Relaxed structures: P6/mmm HfB2(0001) on Fd-3m LaRu2(110)

10 cells of HfB2(0001) on 2 of LaRu2(110), with [1-100] along [1-10]; the film is strained by −0.2% and −2.2% in the plane and +0.9% along its normal. The learned potential PET-MAD placed the film on the substrate, for up to three pairs of terminations. DFT then relaxed up to 6 Å on each side of the interface, with the rest of the substrate held and the rest of the film rigid, and the same atoms of each slab alone.

The interface (80 B, 40 Hf, 20 La and 40 Ru atoms), relaxed in r2SCAN+rVV10:
180
Lattice="5.4147 0 0 0 15.315 0 0 0 40.32" pbc="T T F"
La 2.767 3.383 7.246
La 0.032 6.192 7.244
La 2.767 11.04 7.246
La 0.032 13.85 7.244
Ru 1.401 0.952 7.664
Ru 4.115 0.988 7.664
Ru 1.401 8.609 7.664
Ru 4.115 8.645 7.664
Ru 0.055 2.861 8.835
Ru 2.745 6.731 8.815
Ru 0.055 10.518 8.835
Ru 2.745 14.388 8.815
Ru 1.397 4.795 9.908
Ru 4.087 4.782 9.927
Ru 4.087 12.44 9.927
Ru 1.397 12.452 9.908
La 0.032 7.612 10.247
La 0.032 15.269 10.247
La 2.738 1.959 10.252
La 2.738 9.617 10.252
Ru 0.005 2.924 11.478
Ru 2.728 6.646 11.479
Ru 0.005 10.582 11.478
Ru 2.728 14.304 11.479
Ru 1.354 0.957 12.809
Ru 4.061 0.957 12.809
La 2.707 3.829 12.809
La 0 5.743 12.809
Ru 1.354 8.615 12.809
Ru 4.061 8.615 12.809
La 2.707 11.486 12.809
La 0 13.401 12.809
Ru 0 2.872 14.162
Ru 2.707 6.7 14.162
Ru 0 10.529 14.162
Ru 2.707 14.358 14.162
La 5.396 7.554 15.272
La 2.642 9.737 15.277
Ru 1.405 12.681 15.623
La 2.677 1.954 15.652
Ru 1.264 4.712 15.652
Ru 4.179 4.668 15.663
Ru 4.167 12.481 15.691
La 5.378 0.031 15.783
Ru 2.709 6.537 16.707
Ru 5.327 10.584 16.823
Ru 2.676 14.16 17.121
Ru 5.383 2.878 17.158
Ru 1.366 8.577 17.518
Ru 4.025 8.604 17.528
La 2.703 4.202 18.608
La 0.001 6.155 18.589
La 2.68 11.021 18.61
La 5.409 13.028 18.612
Ru 1.535 1.024 18.686
Ru 3.898 1.036 18.694
Ru 0.001 3.047 19.637
Ru 2.713 7.793 19.63
Ru 5.414 9.369 19.633
Ru 2.712 14.081 19.64
B 1.796 0.181 20.949
B 0.918 1.652 20.942
B 4.5 1.651 20.943
B 0.905 4.712 20.931
B 4.51 4.711 20.93
B 1.804 6.224 20.896
B 3.612 6.224 20.896
B 0.899 10.936 20.901
B 4.51 10.936 20.897
B 1.802 12.445 20.937
B 3.611 12.444 20.936
B 3.621 0.182 20.952
B 1.807 3.189 21.006
B 3.608 3.189 21.006
B 0.906 7.8 20.959
B 4.511 7.8 20.962
B 1.8 9.36 20.96
B 3.611 9.36 20.96
B 0.904 13.968 21.013
B 4.512 13.969 21.014
Hf 0.001 0.159 22.704
Hf 2.708 1.687 22.709
Hf 0.001 3.223 22.697
Hf 2.708 4.752 22.682
Hf 0.001 6.282 22.656
Hf 2.708 7.796 22.659
Hf 0 9.364 22.66
Hf 2.707 10.877 22.661
Hf 5.414 12.408 22.682
Hf 2.708 13.937 22.702
B 1.804 0.155 24.437
B 3.611 0.155 24.438
B 0.904 1.691 24.438
B 4.512 1.691 24.437
B 1.805 3.223 24.438
B 3.611 3.223 24.438
B 0.904 4.753 24.422
B 4.511 4.753 24.422
B 1.804 6.286 24.424
B 3.611 6.286 24.424
B 0.903 7.815 24.417
B 4.512 7.816 24.417
B 1.804 9.345 24.418
B 3.61 9.345 24.418
B 0.903 10.875 24.425
B 4.511 10.875 24.425
B 1.804 12.407 24.424
B 3.611 12.407 24.424
B 0.903 13.938 24.44
B 4.512 13.939 24.44
Hf 0 0.157 26.173
Hf 2.708 1.689 26.173
Hf 0 3.22 26.173
Hf 2.708 4.752 26.173
Hf 0 6.283 26.173
Hf 2.708 7.815 26.173
Hf 0 9.346 26.173
Hf 2.708 10.877 26.173
Hf 0 12.409 26.173
Hf 2.708 13.941 26.173
B 1.804 0.157 27.926
B 3.611 0.157 27.926
B 0.904 1.688 27.926
B 4.512 1.689 27.926
B 1.804 3.22 27.926
B 3.611 3.22 27.926
B 0.904 4.751 27.926
B 4.512 4.752 27.926
B 1.804 6.283 27.926
B 3.611 6.283 27.926
B 0.904 7.814 27.926
B 4.512 7.815 27.926
B 1.804 9.346 27.926
B 3.611 9.346 27.926
B 0.904 10.877 27.926
B 4.512 10.878 27.926
B 1.804 12.409 27.926
B 3.611 12.409 27.926
B 0.904 13.94 27.926
B 4.512 13.941 27.926
Hf 5.413 0.157 29.674
Hf 2.706 1.688 29.674
Hf 5.413 3.22 29.674
Hf 2.706 4.752 29.674
Hf 5.413 6.283 29.674
Hf 2.706 7.814 29.674
Hf 5.413 9.346 29.674
Hf 2.706 10.877 29.674
Hf 5.413 12.409 29.674
Hf 2.706 13.94 29.674
B 1.802 0.155 31.382
B 3.609 0.155 31.383
B 0.901 1.687 31.383
B 4.509 1.687 31.382
B 1.802 3.218 31.382
B 3.609 3.219 31.383
B 4.509 4.75 31.382
B 0.901 4.75 31.383
B 1.802 6.281 31.382
B 3.609 6.282 31.383
B 0.901 7.813 31.383
B 4.509 7.813 31.382
B 1.802 9.344 31.382
B 3.609 9.344 31.383
B 0.901 10.876 31.383
B 4.509 10.876 31.382
B 1.802 12.407 31.382
B 3.609 12.407 31.383
B 0.901 13.939 31.383
B 4.509 13.939 31.382
Hf 0.001 0.158 33.106
Hf 2.708 1.689 33.106
Hf 0.001 3.22 33.106
Hf 2.708 4.752 33.106
Hf 0.001 6.284 33.106
Hf 2.708 7.815 33.106
Hf 0.001 9.347 33.106
Hf 2.708 10.878 33.106
Hf 0.001 12.409 33.106
Hf 2.708 13.941 33.106

The strained slab of P6/mmm HfB2(0001) alone (80 B and 40 Hf atoms), relaxed in r2SCAN+rVV10:
120
Lattice="5.4147 0 0 0 15.315 0 0 0 25.6" pbc="T T F"
B 1.797 0.174 6.73
B 3.622 0.173 6.73
B 0.914 1.705 6.73
B 4.504 1.705 6.73
B 1.797 3.236 6.73
B 3.622 3.236 6.73
B 0.914 4.768 6.73
B 4.504 4.768 6.73
B 1.797 6.3 6.73
B 3.622 6.299 6.73
B 0.914 7.831 6.73
B 4.504 7.831 6.73
B 1.797 9.363 6.73
B 3.622 9.363 6.73
B 0.914 10.894 6.73
B 4.504 10.894 6.73
B 1.797 12.425 6.73
B 3.622 12.425 6.73
B 0.914 13.957 6.73
B 4.504 13.957 6.73
Hf 0.002 0.173 8.363
Hf 2.709 1.705 8.363
Hf 0.002 3.236 8.363
Hf 2.709 4.768 8.363
Hf 0.002 6.3 8.363
Hf 2.709 7.831 8.363
Hf 0.002 9.363 8.363
Hf 2.709 10.894 8.363
Hf 0.002 12.425 8.363
Hf 2.709 13.957 8.363
B 1.806 0.174 10.141
B 3.612 0.174 10.141
B 0.905 1.705 10.141
B 4.513 1.705 10.141
B 1.806 3.237 10.141
B 3.612 3.237 10.141
B 0.905 4.768 10.141
B 4.513 4.768 10.141
B 1.806 6.3 10.141
B 3.612 6.3 10.141
B 0.905 7.831 10.141
B 4.513 7.831 10.141
B 1.806 9.363 10.141
B 3.612 9.363 10.141
B 0.905 10.894 10.141
B 4.513 10.894 10.141
B 1.806 12.425 10.141
B 3.612 12.425 10.141
B 0.905 13.957 10.141
B 4.513 13.957 10.141
Hf 0.002 0.174 11.891
Hf 2.709 1.705 11.891
Hf 0.002 3.237 11.891
Hf 2.709 4.768 11.891
Hf 0.002 6.3 11.891
Hf 2.709 7.831 11.891
Hf 0.002 9.363 11.891
Hf 2.709 10.894 11.891
Hf 0.002 12.426 11.891
Hf 2.709 13.957 11.891
B 1.806 0.174 13.643
B 3.613 0.173 13.643
B 0.905 1.705 13.643
B 4.513 1.705 13.643
B 1.806 3.237 13.643
B 3.613 3.236 13.643
B 0.905 4.768 13.643
B 4.513 4.768 13.643
B 1.806 6.3 13.643
B 3.613 6.299 13.643
B 0.905 7.831 13.643
B 4.513 7.831 13.643
B 1.806 9.363 13.643
B 3.613 9.362 13.643
B 0.905 10.894 13.643
B 4.513 10.894 13.643
B 1.806 12.426 13.643
B 3.613 12.425 13.643
B 0.905 13.957 13.643
B 4.513 13.957 13.643
Hf 0 0.174 15.392
Hf 2.707 1.705 15.392
Hf 0 3.237 15.392
Hf 2.707 4.768 15.392
Hf 0 6.3 15.392
Hf 2.707 7.831 15.392
Hf 0 9.363 15.392
Hf 2.707 10.894 15.392
Hf 0 12.425 15.392
Hf 2.707 13.957 15.392
B 1.803 0.172 17.1
B 3.61 0.172 17.1
B 0.903 1.704 17.1
B 4.51 1.704 17.1
B 1.803 3.235 17.1
B 3.61 3.235 17.1
B 0.903 4.767 17.1
B 4.51 4.766 17.1
B 1.803 6.298 17.1
B 3.61 6.298 17.1
B 0.903 7.83 17.1
B 4.51 7.83 17.1
B 1.803 9.361 17.1
B 3.61 9.361 17.1
B 0.903 10.893 17.1
B 4.51 10.893 17.1
B 1.803 12.424 17.1
B 3.61 12.424 17.1
B 0.903 13.956 17.1
B 4.51 13.956 17.1
Hf 0.002 0.174 18.824
Hf 2.709 1.706 18.824
Hf 0.002 3.237 18.824
Hf 2.709 4.769 18.824
Hf 0.002 6.3 18.824
Hf 2.709 7.832 18.824
Hf 0.002 9.363 18.824
Hf 2.709 10.895 18.824
Hf 0.002 12.426 18.824
Hf 2.709 13.958 18.824

The interface (80 B, 40 Hf, 20 La and 40 Ru atoms), relaxed in r2SCAN+rVV10:
180
Lattice="5.4147 0 0 0 15.315 0 0 0 40.32" pbc="T T F"
La 2.767 3.383 7.087
La 0.032 6.192 7.085
La 2.767 11.04 7.087
La 0.032 13.85 7.085
Ru 1.401 0.952 7.505
Ru 4.115 0.988 7.505
Ru 1.401 8.609 7.505
Ru 4.115 8.645 7.505
Ru 0.055 2.861 8.676
Ru 2.745 6.731 8.656
Ru 0.055 10.518 8.676
Ru 2.745 14.388 8.656
Ru 1.397 4.795 9.749
Ru 1.397 12.452 9.749
Ru 4.087 4.782 9.767
Ru 4.087 12.44 9.767
La 2.738 1.959 10.092
La 0.032 7.612 10.088
La 2.738 9.617 10.092
La 0.032 15.269 10.088
Ru 0.005 2.924 11.319
Ru 2.728 6.646 11.32
Ru 0.005 10.582 11.319
Ru 2.728 14.304 11.32
Ru 1.354 0.957 12.649
Ru 4.061 0.957 12.649
La 2.707 3.829 12.649
La 0 5.743 12.649
Ru 1.354 8.615 12.649
Ru 4.061 8.615 12.649
La 2.707 11.486 12.649
La 0 13.401 12.649
Ru 0 2.872 14.003
Ru 2.707 6.7 14.003
Ru 0 10.529 14.003
Ru 2.707 14.358 14.003
La 5.37 0.012 15.315
La 2.687 1.891 15.301
La 5.395 7.676 15.301
La 2.663 9.557 15.316
Ru 1.27 4.743 15.403
Ru 3.98 4.825 15.393
Ru 4.004 12.429 15.388
Ru 1.294 12.459 15.36
Ru 5.338 2.93 16.637
Ru 2.628 6.63 16.637
Ru 5.269 10.434 16.658
Ru 2.564 14.444 16.66
Ru 1.025 0.965 18.042
Ru 3.729 8.592 18.042
La 2.383 11.378 18.011
La 5.095 13.494 18.009
La 2.612 3.58 18.059
La 5.316 5.977 18.06
Ru 3.92 0.892 18.828
Ru 1.211 8.661 18.825
Ru 5.318 3.153 19.175
Ru 2.61 6.4 19.176
Ru 4.895 10.636 19.159
Ru 2.186 14.229 19.16
Hf 1.114 0.954 20.921
Hf 3.821 8.597 20.92
Hf 3.839 2.46 21.196
Hf 1.139 4.056 21.215
Hf 3.846 5.495 21.215
Hf 1.132 7.091 21.196
Hf 1.107 10.116 21.181
Hf 3.808 11.704 21.223
Hf 1.101 13.161 21.223
Hf 3.814 14.749 21.18
B 2.912 0.94 22.892
B 4.74 0.948 22.897
B 0.225 2.468 22.91
B 2.014 2.463 22.889
B 2.935 4.003 22.927
B 4.745 3.998 22.937
B 0.227 5.547 22.927
B 2.038 5.553 22.937
B 2.933 7.083 22.911
B 4.722 7.088 22.889
B 0.204 8.611 22.892
B 2.032 8.601 22.898
B 2.929 10.12 22.887
B 4.719 10.125 22.911
B 0.2 11.656 22.931
B 2.01 11.659 22.926
B 2.907 13.209 22.931
B 4.718 13.207 22.926
B 0.222 14.745 22.887
B 2.012 14.74 22.911
Hf 1.119 0.946 24.673
Hf 3.826 2.473 24.666
Hf 1.123 4.005 24.672
Hf 3.83 5.545 24.673
Hf 1.119 7.078 24.667
Hf 3.826 8.605 24.673
Hf 1.117 10.131 24.667
Hf 3.821 11.662 24.671
Hf 1.114 13.204 24.671
Hf 3.825 14.734 24.667
B 2.922 0.947 26.408
B 4.729 0.946 26.408
B 0.215 2.478 26.408
B 2.022 2.478 26.408
B 2.922 4.01 26.408
B 4.729 4.009 26.408
B 0.215 5.541 26.408
B 2.022 5.541 26.408
B 2.922 7.072 26.408
B 4.729 7.072 26.408
B 0.215 8.604 26.408
B 2.022 8.604 26.408
B 2.922 10.136 26.408
B 4.729 10.135 26.408
B 0.215 11.667 26.408
B 2.022 11.667 26.408
B 2.922 13.198 26.408
B 4.729 13.198 26.408
B 0.215 14.73 26.408
B 2.022 14.73 26.408
Hf 1.118 0.947 28.161
Hf 3.825 2.478 28.161
Hf 1.118 4.01 28.161
Hf 3.825 5.541 28.161
Hf 1.118 7.072 28.161
Hf 3.825 8.604 28.161
Hf 1.118 10.136 28.161
Hf 3.825 11.667 28.161
Hf 1.118 13.198 28.161
Hf 3.825 14.73 28.161
B 2.922 0.944 29.891
B 4.729 0.944 29.891
B 0.214 2.476 29.891
B 2.022 2.476 29.891
B 2.922 4.007 29.891
B 4.729 4.007 29.891
B 0.214 5.539 29.891
B 2.022 5.539 29.891
B 2.922 7.07 29.891
B 4.729 7.07 29.891
B 0.214 8.602 29.891
B 2.022 8.602 29.891
B 2.922 10.133 29.891
B 4.729 10.133 29.891
B 0.214 11.665 29.891
B 2.022 11.665 29.891
B 2.922 13.196 29.891
B 4.729 13.196 29.891
B 0.214 14.728 29.891
B 2.022 14.728 29.891
Hf 1.117 0.945 31.645
Hf 3.824 2.476 31.645
Hf 1.117 4.008 31.645
Hf 3.824 5.539 31.645
Hf 1.117 7.071 31.645
Hf 3.824 8.602 31.645
Hf 1.117 10.134 31.645
Hf 3.824 11.665 31.645
Hf 1.117 13.197 31.645
Hf 3.824 14.728 31.645
B 2.921 0.945 33.274
B 4.733 0.942 33.272
B 0.214 2.476 33.274
B 2.026 2.474 33.272
B 2.921 4.008 33.274
B 4.733 4.005 33.272
B 0.214 5.539 33.274
B 2.026 5.537 33.272
B 2.921 7.071 33.274
B 4.733 7.068 33.272
B 0.214 8.602 33.274
B 2.026 8.6 33.272
B 2.921 10.134 33.274
B 4.733 10.131 33.272
B 0.214 11.665 33.274
B 2.026 11.663 33.272
B 2.921 13.197 33.274
B 4.733 13.194 33.272
B 0.214 14.728 33.274
B 2.026 14.726 33.272

The strained slab of P6/mmm HfB2(0001) alone (80 B and 40 Hf atoms), relaxed in r2SCAN+rVV10:
120
Lattice="5.4147 0 0 0 15.315 0 0 0 25.6" pbc="T T F"
Hf 1.096 0.943 6.768
Hf 3.804 2.475 6.768
Hf 1.096 4.006 6.768
Hf 3.804 5.538 6.768
Hf 1.096 7.069 6.768
Hf 3.804 8.601 6.768
Hf 1.096 10.132 6.768
Hf 3.803 11.664 6.768
Hf 1.096 13.195 6.768
Hf 3.804 14.727 6.768
B 2.9 0.943 8.462
B 4.707 0.943 8.462
B 0.192 2.475 8.462
B 2 2.474 8.462
B 2.9 4.006 8.462
B 4.707 4.006 8.462
B 0.193 5.538 8.462
B 2 5.538 8.462
B 2.9 7.069 8.462
B 4.707 7.069 8.462
B 0.193 8.601 8.462
B 2 8.601 8.462
B 2.9 10.132 8.462
B 4.707 10.132 8.462
B 0.193 11.664 8.462
B 2 11.664 8.462
B 2.9 13.195 8.462
B 4.707 13.195 8.462
B 0.193 14.726 8.462
B 2 14.727 8.462
Hf 1.096 0.943 10.213
Hf 3.804 2.475 10.213
Hf 1.096 4.006 10.213
Hf 3.804 5.538 10.213
Hf 1.096 7.069 10.213
Hf 3.804 8.601 10.213
Hf 1.096 10.132 10.213
Hf 3.804 11.664 10.213
Hf 1.096 13.195 10.213
Hf 3.804 14.727 10.213
B 2.9 0.943 11.958
B 4.707 0.943 11.958
B 0.193 2.475 11.958
B 2 2.474 11.958
B 2.9 4.006 11.958
B 4.707 4.006 11.958
B 0.193 5.538 11.958
B 2 5.537 11.958
B 2.9 7.069 11.958
B 4.707 7.069 11.958
B 0.193 8.601 11.958
B 2 8.6 11.958
B 2.9 10.132 11.958
B 4.707 10.132 11.958
B 0.193 11.664 11.958
B 2 11.663 11.958
B 2.9 13.195 11.958
B 4.707 13.195 11.958
B 0.193 14.727 11.958
B 2 14.726 11.958
Hf 1.096 0.943 13.711
Hf 3.803 2.475 13.711
Hf 1.096 4.006 13.711
Hf 3.803 5.538 13.711
Hf 1.096 7.069 13.711
Hf 3.803 8.601 13.711
Hf 1.096 10.132 13.711
Hf 3.803 11.664 13.711
Hf 1.096 13.195 13.711
Hf 3.803 14.727 13.711
B 2.9 0.941 15.441
B 4.707 0.941 15.441
B 0.192 2.473 15.441
B 2 2.473 15.441
B 2.9 4.004 15.441
B 4.707 4.004 15.441
B 0.192 5.535 15.441
B 2 5.536 15.441
B 2.9 7.067 15.441
B 4.707 7.067 15.441
B 0.192 8.598 15.441
B 2 8.599 15.441
B 2.9 10.13 15.441
B 4.707 10.13 15.441
B 0.192 11.662 15.441
B 2 11.662 15.441
B 2.9 13.193 15.441
B 4.707 13.193 15.441
B 0.192 14.725 15.441
B 2 14.725 15.441
Hf 1.095 0.941 17.195
Hf 3.802 2.473 17.195
Hf 1.095 4.004 17.195
Hf 3.802 5.536 17.195
Hf 1.095 7.067 17.195
Hf 3.802 8.599 17.195
Hf 1.095 10.13 17.195
Hf 3.802 11.662 17.195
Hf 1.095 13.193 17.195
Hf 3.802 14.725 17.195
B 2.899 0.941 18.824
B 4.711 0.939 18.822
B 0.192 2.473 18.824
B 2.003 2.47 18.822
B 2.899 4.004 18.824
B 4.711 4.002 18.822
B 0.192 5.536 18.824
B 2.003 5.534 18.822
B 2.899 7.067 18.824
B 4.711 7.065 18.822
B 0.192 8.599 18.824
B 2.003 8.597 18.822
B 2.899 10.13 18.824
B 4.711 10.128 18.822
B 0.192 11.662 18.824
B 2.003 11.659 18.822
B 2.899 13.193 18.824
B 4.711 13.191 18.822
B 0.192 14.725 18.824
B 2.003 14.723 18.822

The interface (80 B, 40 Hf, 20 La and 40 Ru atoms), relaxed in r2SCAN+rVV10:
180
Lattice="5.4147 0 0 0 15.315 0 0 0 40.32" pbc="T T F"
Ru 2.753 6.224 6.905
Ru 2.753 13.881 6.905
La 0.033 7.412 7.549
La 0.033 15.07 7.549
La 2.73 2.182 7.643
La 2.73 9.84 7.643
Ru 1.258 4.625 7.987
Ru 4.229 4.617 7.997
Ru 1.258 12.283 7.987
Ru 4.229 12.274 7.997
Ru 2.741 6.8 9.231
Ru 2.741 14.458 9.231
Ru 0.027 2.735 9.325
Ru 0.027 10.392 9.325
Ru 1.365 0.887 10.439
Ru 4.094 0.9 10.429
Ru 1.365 8.544 10.439
Ru 4.094 8.557 10.429
La 2.729 3.801 10.644
La 0.021 5.79 10.615
La 2.729 11.458 10.644
La 0.021 13.447 10.615
Ru 0.013 2.885 11.931
Ru 0.013 10.543 11.931
Ru 2.711 6.721 11.994
Ru 2.711 14.378 11.994
La 0 0 13.272
La 2.707 1.914 13.272
Ru 1.354 4.786 13.272
Ru 4.061 4.786 13.272
La 0 7.657 13.272
La 2.707 9.572 13.272
Ru 1.354 12.443 13.272
Ru 4.061 12.443 13.272
Ru 5.384 2.833 14.578
Ru 2.629 6.794 14.603
Ru 2.673 14.311 14.608
Ru 0.009 10.6 14.747
La 2.64 3.773 15.751
La 5.272 5.898 15.767
La 5.37 13.48 16.033
Ru 1.479 0.848 16.134
Ru 3.889 0.856 16.116
La 2.692 11.536 16.09
Ru 3.979 8.697 16.236
Ru 1.483 8.612 16.277
Ru 5.369 2.654 17.004
Ru 2.517 6.547 17.311
Ru 5.411 10.449 17.298
Ru 2.633 14.266 17.588
Ru 4.132 4.646 18.153
Ru 1.172 4.669 18.182
La 5.36 0.237 19.001
La 2.666 2.237 18.993
La 2.671 9.676 19.015
Ru 1.138 12.339 19.034
La 5.32 7.202 19.079
Ru 4.205 12.355 19.057
Ru 2.652 14.362 20.005
Ru 2.653 5.366 20.073
B 0.854 11.38 21.217
B 4.452 11.379 21.218
B 1.746 0.704 21.32
B 3.563 0.703 21.323
B 0.838 2.239 21.267
B 4.47 2.239 21.27
B 1.738 3.793 21.33
B 3.57 3.794 21.331
B 1.727 12.906 21.302
B 3.579 12.907 21.303
B 0.834 5.346 21.355
B 4.47 5.345 21.355
B 1.738 6.896 21.366
B 3.563 6.895 21.375
B 0.849 8.421 21.38
B 4.453 8.422 21.386
B 0.856 14.473 21.382
B 4.452 14.472 21.381
B 1.749 9.895 21.483
B 3.554 9.895 21.488
Hf 5.362 0.728 23.044
Hf 2.654 2.247 23.025
Hf 5.361 3.773 23.031
Hf 2.652 5.314 23.056
Hf 5.359 6.856 23.074
Hf 2.651 8.383 23.104
Hf 5.36 9.919 23.079
Hf 2.654 11.443 23.064
Hf 5.361 12.96 23.052
Hf 2.654 14.5 23.07
B 1.749 0.721 24.796
B 3.559 0.721 24.796
B 0.849 2.252 24.8
B 4.459 2.252 24.8
B 1.75 3.781 24.797
B 3.557 3.781 24.797
B 0.846 5.312 24.809
B 4.46 5.312 24.809
B 1.748 6.842 24.818
B 3.558 6.842 24.819
B 0.847 8.38 24.82
B 4.458 8.38 24.819
B 1.747 9.913 24.826
B 3.559 9.913 24.826
B 0.849 11.444 24.811
B 4.457 11.444 24.811
B 1.749 12.975 24.808
B 3.559 12.975 24.808
B 0.847 14.503 24.808
B 4.46 14.503 24.809
Hf 5.361 0.72 26.554
Hf 2.653 2.252 26.554
Hf 5.361 3.783 26.554
Hf 2.653 5.315 26.554
Hf 5.361 6.846 26.554
Hf 2.653 8.378 26.554
Hf 5.361 9.909 26.554
Hf 2.653 11.441 26.554
Hf 5.361 12.972 26.554
Hf 2.653 14.504 26.554
B 1.75 0.72 28.306
B 3.557 0.72 28.306
B 0.85 2.252 28.306
B 4.457 2.252 28.306
B 1.75 3.783 28.306
B 3.557 3.783 28.306
B 0.85 5.315 28.306
B 4.457 5.315 28.306
B 1.75 6.846 28.306
B 3.557 6.846 28.306
B 0.85 8.377 28.306
B 4.457 8.378 28.306
B 1.75 9.909 28.306
B 3.557 9.909 28.306
B 0.85 11.441 28.306
B 4.457 11.441 28.306
B 1.75 12.972 28.306
B 3.557 12.972 28.306
B 0.85 14.504 28.306
B 4.457 14.504 28.306
Hf 5.359 0.72 30.055
Hf 2.652 2.252 30.055
Hf 5.359 3.783 30.055
Hf 2.652 5.315 30.055
Hf 5.359 6.846 30.055
Hf 2.652 8.378 30.055
Hf 5.359 9.909 30.055
Hf 2.652 11.441 30.055
Hf 5.359 12.972 30.055
Hf 2.652 14.504 30.055
B 1.747 0.719 31.763
B 3.555 0.719 31.763
B 0.847 2.25 31.763
B 4.455 2.25 31.763
B 1.747 3.782 31.763
B 3.555 3.782 31.763
B 0.847 5.313 31.763
B 4.455 5.313 31.763
B 1.747 6.845 31.763
B 3.555 6.845 31.763
B 0.847 8.376 31.763
B 4.455 8.376 31.763
B 1.747 9.908 31.763
B 3.555 9.908 31.763
B 0.847 11.439 31.763
B 4.455 11.439 31.763
B 1.747 12.971 31.763
B 3.555 12.971 31.763
B 0.847 14.502 31.763
B 4.455 14.502 31.763
Hf 5.361 0.721 33.487
Hf 2.654 2.252 33.487
Hf 5.361 3.784 33.487
Hf 2.654 5.315 33.487
Hf 5.361 6.847 33.487
Hf 2.654 8.378 33.487
Hf 5.361 9.91 33.487
Hf 2.654 11.441 33.487
Hf 5.361 12.973 33.487
Hf 2.654 14.504 33.487
